Relaxed structures: Pnma SrCO3(100) on Pnma NdBO3(100)

1 cell of SrCO3(100) on 1 of NdBO3(100), with [010] along [010]; the film is strained by −1.3% and −3.9% in the plane and +3.5% along its normal. The learned potential PET-MAD placed the film on the substrate, for up to three pairs of terminations. DFT then relaxed up to 6 Å on each side of the interface, with the rest of the substrate held and the rest of the film rigid, and the same atoms of each slab alone.

The interface (14 B, 14 C, 14 Nd, 84 O and 14 Sr atoms), relaxed in r2SCAN+rVV10:
140
Lattice="5.0397 0 0 0 8.0757 0 0 0 56" pbc="T T F"
O 1.264 0.639 7.649
B 1.259 1.996 7.611
O 0.088 2.725 7.727
O 2.429 2.726 7.741
Nd 3.776 0.86 8.484
Nd 1.258 4.638 8.629
O 2.596 6.688 9.424
O 4.965 6.689 9.426
O 3.781 4.637 9.478
B 3.781 6.014 9.491
O 0.075 1.45 10.523
O 2.444 1.448 10.53
B 1.26 2.129 10.497
O 1.261 3.502 10.64
Nd 1.26 7.421 11.386
Nd 3.78 3.367 11.557
O 3.781 7.54 12.333
O 2.601 5.483 12.428
O 4.958 5.48 12.427
B 3.78 6.183 12.441
B 1.26 1.918 13.485
O 0.076 2.615 13.509
O 2.443 2.615 13.509
O 1.26 0.554 13.581
Nd 1.26 4.724 14.384
Nd 3.78 0.686 14.473
O 3.78 4.592 15.275
O 2.596 6.653 15.348
O 4.963 6.653 15.348
B 3.78 5.956 15.372
B 1.26 2.12 16.332
O 0.076 1.423 16.357
O 2.443 1.423 16.357
O 1.26 3.484 16.429
Nd 1.26 7.389 17.231
Nd 3.78 3.352 17.321
O 3.78 7.522 18.123
O 2.596 5.461 18.195
O 4.963 5.461 18.195
B 3.78 6.158 18.22
B 1.26 1.918 19.18
O 0.076 2.615 19.204
O 2.443 2.615 19.204
O 1.26 0.554 19.276
Nd 1.26 4.724 20.079
Nd 3.78 0.686 20.168
O 3.78 4.592 20.971
O 2.596 6.653 21.043
O 4.963 6.653 21.043
B 3.78 5.956 21.067
B 1.26 2.126 22.036
O 0.078 1.429 22.059
O 2.442 1.429 22.059
O 1.26 3.487 22.133
Nd 1.26 7.401 22.925
Nd 3.78 3.358 23.042
O 3.78 7.528 23.822
O 2.596 5.472 23.893
O 4.964 5.472 23.893
B 3.78 6.162 23.922
B 1.26 1.926 24.895
O 0.077 2.614 24.924
O 2.444 2.614 24.925
O 1.26 0.56 24.982
Nd 1.26 4.776 25.801
Nd 3.78 0.644 25.855
O 3.781 4.597 26.685
O 2.603 6.662 26.727
O 4.957 6.662 26.727
B 3.78 5.954 26.763
O 0.147 1.488 27.769
O 2.374 1.488 27.769
C 1.26 2.132 27.784
O 1.261 3.411 27.891
Sr 1.26 7.38 28.724
Sr 3.781 3.401 28.865
O 3.78 7.465 29.694
O 2.669 5.538 29.841
O 4.892 5.538 29.841
C 3.781 6.19 29.814
C 1.26 1.896 30.847
O 0.149 2.548 30.822
O 2.372 2.548 30.82
O 1.26 0.62 30.962
Sr 1.261 4.713 31.812
Sr 3.78 0.677 31.917
O 3.782 4.661 32.759
C 3.781 5.939 32.871
O 2.669 6.587 32.894
O 4.893 6.588 32.893
O 0.141 1.503 33.885
O 2.38 1.504 33.885
C 1.259 2.137 33.902
O 1.263 3.406 34.019
Sr 1.261 7.418 34.864
Sr 3.781 3.379 34.974
O 3.781 7.449 35.817
C 3.779 6.178 35.932
O 2.662 5.54 35.951
O 4.898 5.543 35.952
O 0.138 2.563 36.95
C 1.26 1.929 36.968
O 2.383 2.564 36.951
O 1.26 0.661 37.073
Sr 1.26 4.723 37.923
Sr 3.78 0.685 38.033
O 3.78 4.694 38.882
C 3.781 5.964 38.989
O 2.66 6.6 39.009
O 4.9 6.6 39.009
O 0.141 1.503 40.004
O 2.38 1.504 40.004
C 1.259 2.137 40.021
O 1.263 3.406 40.138
Sr 1.261 7.418 40.983
Sr 3.781 3.379 41.092
O 3.781 7.449 41.936
O 2.662 5.54 42.07
O 4.898 5.543 42.071
C 3.779 6.178 42.051
C 1.259 1.895 43.107
O 0.147 2.543 43.088
O 2.371 2.544 43.086
O 1.259 0.619 43.217
Sr 1.259 4.714 44.025
Sr 3.78 0.665 44.186
O 3.782 4.665 44.952
C 3.781 5.947 45.086
O 2.668 6.585 45.116
O 4.891 6.588 45.107
O 0.144 1.438 46.232
O 2.368 1.435 46.225
C 1.256 2.078 46.199
O 1.258 3.363 46.218
Sr 3.773 3.437 47.078
Sr 1.259 7.261 47.191
O 2.672 5.427 48.109
O 4.887 5.422 48.082
C 3.781 6.084 48.13
O 3.784 7.366 48.09

The strained slab of Pnma SrCO3(100) alone (14 C, 42 O and 14 Sr atoms), relaxed in r2SCAN+rVV10:
70
Lattice="5.0397 0 0 0 8.0757 0 0 0 33.6" pbc="T T F"
O 0.153 1.399 6.694
O 2.371 1.397 6.702
C 1.263 2.06 6.669
O 1.263 3.344 6.711
Sr 3.782 3.226 7.605
Sr 1.26 7.482 7.694
O 2.667 5.482 8.562
O 4.894 5.482 8.565
C 3.781 6.124 8.586
O 3.781 7.411 8.559
C 1.262 1.904 9.704
O 0.149 2.544 9.677
O 2.375 2.545 9.679
O 1.262 0.621 9.836
Sr 1.262 4.704 10.589
Sr 3.781 0.674 10.757
O 3.783 4.654 11.558
C 3.783 5.931 11.678
O 2.67 6.579 11.703
O 4.895 6.58 11.704
O 0.143 1.508 12.707
O 2.382 1.508 12.707
C 1.262 2.142 12.724
O 1.266 3.41 12.841
Sr 1.264 7.423 13.686
Sr 3.783 3.384 13.795
O 3.784 7.453 14.639
O 2.665 5.544 14.773
O 4.901 5.547 14.773
C 3.781 6.183 14.754
C 1.262 1.933 15.789
O 0.14 2.568 15.771
O 2.385 2.568 15.773
O 1.262 0.665 15.895
Sr 1.262 4.727 16.744
Sr 3.782 0.689 16.854
O 3.782 4.699 17.704
C 3.783 5.969 17.81
O 2.663 6.604 17.83
O 4.903 6.605 17.831
O 0.143 1.508 18.826
O 2.382 1.508 18.826
C 1.262 2.142 18.843
O 1.266 3.41 18.959
Sr 1.264 7.423 19.804
Sr 3.783 3.384 19.914
O 3.784 7.453 20.758
O 2.665 5.544 20.892
O 4.901 5.547 20.892
C 3.781 6.183 20.873
C 1.262 1.899 21.929
O 0.15 2.548 21.91
O 2.373 2.548 21.907
O 1.261 0.623 22.039
Sr 1.261 4.719 22.846
Sr 3.782 0.67 23.008
O 3.784 4.67 23.774
C 3.783 5.951 23.908
O 2.671 6.589 23.937
O 4.894 6.592 23.929
O 2.37 1.44 25.046
C 1.259 2.082 25.021
O 1.26 3.367 25.04
O 0.146 1.442 25.054
Sr 3.776 3.441 25.899
Sr 1.261 7.266 26.013
O 2.674 5.431 26.931
O 4.89 5.426 26.904
O 3.787 7.371 26.912
C 3.783 6.089 26.951
